Relaxed structures: Pm-3m NbO(100) on Pm-3m HoTl(100)

4 cells of NbO(100) on 5 of HoTl(100), with [001] along [012]; the film is strained by −0.9% and −0.9% in the plane and +0.4% along its normal. The learned potential PET-MAD placed the film on the substrate, for up to three pairs of terminations. DFT then relaxed up to 6 Å on each side of the interface, with the rest of the substrate held and the rest of the film rigid, and the same atoms of each slab alone.

The interface (20 Ho, 36 Nb, 36 O and 20 Tl atoms), relaxed in r2SCAN+rVV10:
112
Lattice="3.7311 7.4621 0 -7.4621 3.7311 0 0 0 40.32" pbc="T T F"
Tl -1.864 1.862 6.978
Tl -5.595 5.593 6.978
Tl -1.864 5.593 6.978
Tl 1.867 5.593 6.978
Tl -1.864 9.324 6.978
Ho 0.001 0 8.711
Ho -3.73 3.731 8.711
Ho 0.001 3.731 8.711
Ho -3.73 7.462 8.711
Ho 0.001 7.462 8.711
Tl -1.859 1.87 10.563
Tl -5.59 5.601 10.563
Tl -1.859 5.601 10.563
Tl 1.873 5.601 10.563
Tl -1.859 9.332 10.563
Ho 0 0 12.506
Ho -3.731 3.731 12.506
Ho 0 3.731 12.506
Ho -3.731 7.462 12.506
Ho 0 7.462 12.506
Tl -1.866 1.865 14.372
Tl -5.597 5.597 14.372
Tl -1.866 5.597 14.372
Tl 1.865 5.597 14.372
Tl -1.866 9.328 14.372
Ho -3.73 7.458 16.201
Ho -7.408 3.734 16.319
Ho -3.785 3.718 16.318
Ho -0.007 3.784 16.322
Ho 0.008 7.406 16.319
Tl -1.863 1.863 18.102
Tl 2.123 5.43 18.32
Tl -2.118 5.749 18.317
Tl -5.434 5.842 18.312
Tl -2.028 9.066 18.318
Ho 0.162 0.326 19.87
Ho -3.893 3.391 19.87
Ho -0.325 3.888 19.876
Ho 0.331 7.295 19.868
Ho -3.732 7.447 20.833
O 0.056 0.783 22.042
O -3.788 2.92 22.041
O -0.8 3.775 22.044
O 0.794 7.393 22.041
O 1.975 4.509 22.122
O -4.525 5.697 22.124
O -1.979 6.657 22.125
O -2.944 9.199 22.124
Nb 0.989 2.643 22.222
Nb -2.659 4.711 22.221
Nb 2.652 6.457 22.217
Nb -0.995 8.525 22.22
Nb -0.011 0.894 24.148
Nb -3.727 2.807 24.148
Nb 0.909 7.455 24.149
O -1.869 1.853 24.247
Nb -0.911 3.711 24.151
Nb 1.852 4.639 24.223
Nb -4.654 5.574 24.224
Nb -1.859 6.526 24.224
Nb -2.811 9.324 24.223
O -5.599 3.719 24.306
O -0.003 5.584 24.306
O -3.734 7.449 24.336
O -0.003 0.905 26.297
O -3.73 2.799 26.296
O -0.925 3.716 26.297
O 1.865 4.634 26.331
O -4.655 5.585 26.331
O -1.866 6.532 26.331
O 0.912 7.452 26.297
O -2.82 9.315 26.331
Nb 0.926 2.767 26.388
Nb -2.784 4.653 26.388
Nb 2.77 6.519 26.388
Nb -0.939 8.405 26.388
Nb -0.012 0.923 28.426
Nb -3.743 2.788 28.426
Nb -0.93 3.715 28.427
Nb 1.854 4.654 28.426
Nb -4.661 5.581 28.427
Nb -1.877 6.519 28.426
Nb 0.936 7.446 28.427
Nb -2.795 9.312 28.427
O -1.877 1.858 28.456
O -5.607 3.723 28.456
O -0.011 5.589 28.456
O -3.742 7.454 28.456
O -0.006 0.922 30.559
O -3.737 2.788 30.559
O -0.948 3.723 30.559
O 1.859 4.653 30.559
O -4.679 5.589 30.559
O -1.872 6.519 30.559
O 0.917 7.454 30.559
O -2.814 9.32 30.559
Nb 0.919 2.793 30.725
Nb -2.812 4.659 30.725
Nb 2.784 6.524 30.725
Nb -0.947 8.39 30.725
Nb -0.029 0.925 32.624
Nb -3.76 2.79 32.624
Nb -0.935 3.718 32.626
Nb 1.836 4.656 32.624
Nb -4.666 5.583 32.626
Nb -1.895 6.521 32.624
Nb 0.931 7.449 32.626
Nb -2.8 9.314 32.626
O -1.885 1.861 33.23
O -5.616 3.727 33.23
O -0.02 5.593 33.23
O -3.751 7.458 33.23

The strained slab of Pm-3m NbO(100) alone (36 Nb and 36 O atoms), relaxed in r2SCAN+rVV10:
72
Lattice="3.7311 7.4621 0 -7.4621 3.7311 0 0 0 25.6" pbc="T T F"
O 0.005 0.909 7.245
O -3.727 2.775 7.245
O -0.929 3.709 7.246
O 1.87 4.641 7.246
O -4.66 5.574 7.246
O -1.861 6.506 7.245
O 0.936 7.439 7.246
O -2.795 9.305 7.246
Nb 0.937 2.778 7.354
Nb -2.794 4.643 7.356
Nb 2.802 6.509 7.356
Nb -0.929 8.374 7.354
Nb 0.004 0.909 9.27
Nb -3.729 2.773 9.27
Nb -0.926 3.707 9.271
Nb 1.868 4.639 9.27
Nb -4.659 5.574 9.271
Nb -1.862 6.506 9.27
Nb 0.938 7.439 9.271
Nb -2.791 9.303 9.27
O -1.861 1.843 9.446
O -5.592 3.708 9.446
O 0.004 5.574 9.446
O -3.727 7.439 9.446
O 0.006 0.909 11.46
O -3.725 2.775 11.46
O -0.932 3.709 11.46
O 1.871 4.641 11.46
O -4.663 5.574 11.46
O -1.86 6.506 11.46
O 0.934 7.44 11.46
O -2.798 9.305 11.46
Nb 0.934 2.777 11.552
Nb -2.797 4.643 11.552
Nb 2.799 6.508 11.552
Nb -0.932 8.374 11.552
Nb -0.004 0.912 13.562
O -1.869 1.848 13.592
Nb -3.735 2.778 13.562
O -5.6 3.713 13.592
Nb -0.922 3.705 13.563
Nb 1.862 4.644 13.562
Nb -4.653 5.571 13.563
O -0.003 5.579 13.592
Nb -1.869 6.509 13.562
O -3.734 7.444 13.592
Nb 0.944 7.436 13.563
Nb -2.787 9.302 13.563
O 0.002 0.912 15.695
O -3.729 2.777 15.695
O -0.94 3.713 15.695
O 1.867 4.643 15.695
O -4.671 5.578 15.695
O -1.864 6.508 15.695
O 0.925 7.444 15.695
O -2.806 9.309 15.695
Nb 0.927 2.783 15.861
Nb -2.804 4.649 15.861
Nb 2.792 6.514 15.861
Nb -0.939 8.38 15.861
Nb -0.021 0.914 17.76
Nb -3.752 2.78 17.76
Nb -0.927 3.708 17.762
Nb 1.844 4.645 17.76
Nb -4.658 5.573 17.762
Nb -1.887 6.511 17.76
Nb 0.939 7.439 17.762
Nb -2.792 9.304 17.762
O -1.877 1.851 18.366
O -5.608 3.717 18.366
O -0.012 5.582 18.366
O -3.743 7.448 18.366

The interface (20 Ho, 36 Nb, 36 O and 20 Tl atoms), relaxed in r2SCAN+rVV10:
112
Lattice="3.7311 7.4621 0 -7.4621 3.7311 0 0 0 40.32" pbc="T T F"
Tl -1.864 1.862 7.018
Tl -5.595 5.593 7.018
Tl -1.864 5.593 7.018
Tl 1.867 5.593 7.018
Tl -1.864 9.324 7.018
Ho 0.001 0 8.751
Ho -3.73 3.731 8.751
Ho 0.001 3.731 8.751
Ho -3.73 7.462 8.751
Ho 0.001 7.462 8.751
Tl -1.859 1.87 10.603
Tl -5.59 5.601 10.603
Tl -1.859 5.601 10.603
Tl 1.873 5.601 10.603
Tl -1.859 9.332 10.603
Ho 0 0 12.546
Ho -3.731 3.731 12.546
Ho 0 3.731 12.546
Ho -3.731 7.462 12.546
Ho 0 7.462 12.546
Tl -1.866 1.865 14.412
Tl -5.597 5.597 14.412
Tl -1.866 5.597 14.412
Tl 1.865 5.597 14.412
Tl -1.866 9.328 14.412
Ho -3.68 3.703 16.207
Ho -0.133 3.71 16.292
Ho 3.647 7.468 16.317
Ho -3.588 7.497 16.381
Ho 0.018 7.507 16.408
Tl -5.608 5.611 17.762
Tl 1.814 5.503 17.979
Tl -1.694 9.489 18.201
Tl -1.931 5.425 18.277
Tl -2.141 2.127 18.601
Ho 3.366 7.393 19.94
Ho 0.661 3.429 20.078
Ho -3.378 7.82 20.137
Ho -4.482 4.391 20.231
Ho -0.007 7.013 20.184
Nb 2.197 5.536 22.371
Nb -2.304 10.024 22.415
Nb 0.443 1.522 22.535
O -1.305 2.74 22.553
O -5.068 4.448 22.635
Nb -4.485 6.439 22.614
O 0.32 6.56 22.581
O -3.427 8.233 22.558
Nb 1.448 8.339 22.576
Nb -0.585 4.663 22.68
Nb -1.623 7.264 22.736
Nb -3.211 3.519 22.757
O 0.375 1.758 24.74
Nb 1.308 3.63 24.732
O 2.246 5.483 24.673
Nb 3.236 7.31 24.669
O 1.332 8.23 24.724
Nb -0.522 9.184 24.748
O -2.385 10.091 24.688
O -3.339 3.611 24.809
O -0.552 4.566 24.773
Nb -2.445 5.489 24.763
O -4.308 6.365 24.784
O -1.486 7.34 24.822
Nb 0.383 1.718 26.827
O -1.472 2.669 26.823
O -5.207 4.53 26.822
Nb 2.26 5.466 26.815
O 0.394 6.4 26.823
O -3.342 8.268 26.819
Nb 1.333 8.26 26.836
Nb -2.413 10.136 26.834
Nb -3.344 3.583 26.884
Nb -0.532 4.532 26.866
Nb -4.301 6.413 26.87
Nb -1.47 7.339 26.893
Nb 1.32 3.598 28.898
Nb -2.412 5.464 28.898
Nb 3.185 7.329 28.898
Nb -0.546 9.195 28.898
O 0.386 1.734 28.967
O -3.346 3.599 28.967
O -0.548 4.532 28.967
O 2.251 5.465 28.967
O -4.279 6.397 28.967
O -1.48 7.33 28.967
O 1.318 8.263 28.967
O -2.413 10.128 28.967
O -1.476 2.666 30.987
O -5.207 4.531 30.987
O 0.39 6.397 30.987
O -3.341 8.262 30.987
Nb 0.386 1.73 31.166
Nb -3.345 3.596 31.166
Nb -0.536 4.528 31.165
Nb 2.251 5.461 31.166
Nb -4.268 6.394 31.165
Nb -1.48 7.327 31.166
Nb 1.329 8.259 31.165
Nb -2.402 10.125 31.165
Nb 1.324 3.605 33.065
Nb -2.407 5.47 33.065
Nb 3.189 7.336 33.065
Nb -0.542 9.201 33.065
O 0.388 1.734 33.196
O -3.343 3.6 33.196
O -0.543 4.535 33.195
O 2.254 5.466 33.196
O -4.274 6.4 33.195
O -1.477 7.331 33.196
O 1.323 8.266 33.195
O -2.408 10.131 33.195

The strained slab of Pm-3m NbO(100) alone (36 Nb and 36 O atoms), relaxed in r2SCAN+rVV10:
72
Lattice="3.7311 7.4621 0 -7.4621 3.7311 0 0 0 25.6" pbc="T T F"
O -1.557 2.678 7.045
O -3.422 8.274 7.061
O -5.288 4.544 7.527
O 0.309 6.409 7.527
Nb 0.226 1.791 7.893
Nb -3.337 3.563 7.893
Nb -0.668 4.458 7.893
Nb 2.255 5.431 7.893
Nb -4.312 6.489 7.894
Nb -1.634 7.385 7.894
Nb 1.286 8.359 7.893
Nb -2.531 10.06 7.893
Nb 1.241 3.61 9.82
Nb -2.489 5.475 9.824
Nb 3.107 7.342 9.824
Nb -0.624 9.206 9.82
O 0.374 1.711 9.983
O -3.486 3.643 9.983
O -0.592 4.608 9.983
O 2.113 5.507 9.982
O -4.384 6.346 9.982
O -1.494 7.309 9.982
O 1.211 8.209 9.983
O -2.459 10.202 9.982
O -1.555 2.676 11.979
O -5.287 4.542 12.049
O 0.31 6.407 12.049
O -3.421 8.273 11.979
Nb 0.315 1.741 12.086
Nb -3.426 3.612 12.086
Nb -0.623 4.549 12.086
Nb 2.171 5.478 12.087
Nb -4.357 6.402 12.087
Nb -1.55 7.337 12.087
Nb 1.24 8.268 12.086
Nb -2.489 10.146 12.087
Nb 1.242 3.609 14.116
Nb -2.489 5.475 14.116
Nb 3.108 7.34 14.116
Nb -0.623 9.206 14.116
O 0.308 1.745 14.185
O -3.423 3.611 14.185
O -0.625 4.543 14.185
O 2.174 5.476 14.185
O -4.356 6.409 14.185
O -1.557 7.342 14.185
O 1.241 8.274 14.185
O -2.49 10.139 14.185
O -1.553 2.677 16.205
O -5.284 4.542 16.205
O 0.312 6.408 16.205
O -3.419 8.273 16.205
Nb 0.309 1.741 16.384
Nb -3.423 3.607 16.384
Nb -0.614 4.539 16.383
Nb 2.174 5.472 16.384
Nb -4.345 6.405 16.383
Nb -1.557 7.338 16.384
Nb 1.252 8.271 16.383
Nb -2.479 10.136 16.383
Nb 1.246 3.616 18.283
Nb -2.485 5.481 18.283
Nb 3.112 7.347 18.283
Nb -0.619 9.213 18.283
O 0.311 1.746 18.414
O -3.42 3.611 18.414
O -0.62 4.546 18.413
O 2.176 5.477 18.414
O -4.351 6.411 18.413
O -1.555 7.342 18.414
O 1.246 8.277 18.413
O -2.485 10.142 18.413

The interface (20 Ho, 36 Nb, 36 O and 20 Tl atoms), relaxed in r2SCAN+rVV10:
112
Lattice="3.7311 7.4621 0 -7.4621 3.7311 0 0 0 40.32" pbc="T T F"
Ho -3.737 3.723 6.972
Ho -0.006 3.723 6.972
Ho -3.737 7.454 6.972
Ho -0.006 7.454 6.972
Ho 3.725 7.454 6.972
Tl -1.867 1.864 8.728
Tl -5.598 5.595 8.728
Tl -1.867 5.595 8.728
Tl 1.864 5.595 8.728
Tl -1.867 9.326 8.728
Ho -3.734 3.729 10.752
Ho -0.003 3.729 10.752
Ho -3.734 7.46 10.752
Ho -0.003 7.46 10.752
Ho 3.728 7.46 10.752
Tl -1.866 1.865 12.648
Tl -5.597 5.597 12.648
Tl -1.866 5.597 12.648
Tl 1.865 5.597 12.648
Tl -1.866 9.328 12.648
Ho 0 0 14.514
Ho -3.731 3.731 14.514
Ho 0 3.731 14.514
Ho -3.731 7.462 14.514
Ho 0 7.462 14.514
Tl -1.863 5.587 16.285
Tl -1.735 1.805 16.381
Tl -5.668 5.472 16.375
Tl 1.931 5.726 16.378
Tl -1.994 9.402 16.368
Ho -3.575 3.517 18.203
Ho 0.229 3.906 18.217
Ho -3.933 7.301 18.181
Ho -0.174 7.676 18.182
Ho 3.722 7.453 18.615
Tl -1.874 5.597 19.84
Tl -1.341 2.375 20.178
Tl -5.104 5.1 20.168
Tl 1.339 6.169 20.205
Tl -2.394 8.821 20.188
Nb 0.78 1.96 22.431
Nb -5.511 2.972 22.425
Nb -2.728 3.71 22.418
Nb 0.047 4.737 22.429
Nb -3.758 6.489 22.417
Nb -0.979 7.521 22.428
Nb 1.803 8.261 22.443
Nb -4.499 9.271 22.432
O -3.721 1.883 22.622
O -7.451 3.749 22.636
O -5.585 7.48 22.617
O -1.851 5.618 22.735
O 0.929 1.899 24.544
O -5.573 2.831 24.542
O -2.804 3.752 24.541
O 0.01 4.666 24.545
O -3.719 6.564 24.539
O -0.905 7.478 24.544
O -4.64 9.331 24.544
O -1.868 0.937 24.55
Nb -0.95 2.815 24.572
Nb -4.657 4.709 24.572
Nb 0.947 6.52 24.58
Nb -2.76 8.416 24.571
O -3.72 1.884 26.627
O -7.451 3.75 26.622
O -1.855 5.615 26.63
Nb -3.722 6.54 26.65
O -5.586 7.48 26.625
Nb -1.855 0.947 26.657
Nb 0.94 1.884 26.654
Nb -5.585 2.821 26.653
Nb -2.781 3.747 26.651
Nb 0.014 4.69 26.654
Nb -0.93 7.483 26.652
Nb -4.649 9.345 26.654
Nb -0.922 2.817 28.692
Nb -4.653 4.683 28.692
Nb 0.944 6.548 28.692
Nb -2.787 8.414 28.692
O -1.856 0.953 28.762
O 0.942 1.885 28.761
O -5.587 2.818 28.762
O -2.789 3.751 28.761
O 0.01 4.684 28.762
O 2.808 5.616 28.761
O -3.721 6.549 28.762
O -0.923 7.482 28.761
O -3.717 1.884 30.781
O -7.448 3.75 30.781
O -1.851 5.615 30.781
O -5.583 7.481 30.781
Nb -1.855 0.949 30.96
Nb -5.587 2.814 30.96
Nb -2.778 3.747 30.96
Nb 0.01 4.68 30.96
Nb -6.509 5.613 30.96
Nb -3.721 6.546 30.96
Nb -0.912 7.478 30.96
Nb -4.643 9.344 30.96
Nb -0.918 2.824 32.859
Nb -4.649 4.689 32.859
Nb 0.948 6.555 32.859
Nb -2.783 8.42 32.859
O -1.853 0.953 32.99
O -5.584 2.819 32.99
O -2.784 3.753 32.99
O 0.013 4.684 32.99
O -6.515 5.619 32.99
O -3.719 6.55 32.99
O -0.918 7.484 32.99
O -4.649 9.35 32.99
